Relaxed surfaces of NiO2Li2 (P-3m1)

Miller indices refer to the conventional cell with roughly a = 3.1 Å, c = 5.1 Å. A slab's termination, or an adsorbate's site, needn't be the most stable one. Unless it was free, the lattice is the bulk crystal's, which may come from another functional.

A (0001) slab (8 Li, 4 Ni and 8 O atoms), relaxed in r2SCAN+U:
20
Lattice="3.0888 0 0 -1.5444 2.675 0 0 0 32.7403" pbc="T T F"
Li 0 1.783 7.041
O 1.544 0.892 7.644
Ni 0 0 8.825
O 0 1.783 10.008
Li 1.544 0.892 10.627
Li 0 1.783 12.054
O 1.544 0.892 12.674
Ni 0 0 13.855
O 0 1.783 15.036
Li 1.544 0.892 15.656
Li 0 1.783 17.084
O 1.544 0.892 17.704
Ni 0 0 18.885
O 0 1.783 20.066
Li 1.544 0.892 20.686
Li 0 1.783 22.114
O 1.544 0.892 22.733
Ni 0 0 23.915
O 0 1.783 25.096
Li 1.544 0.892 25.699
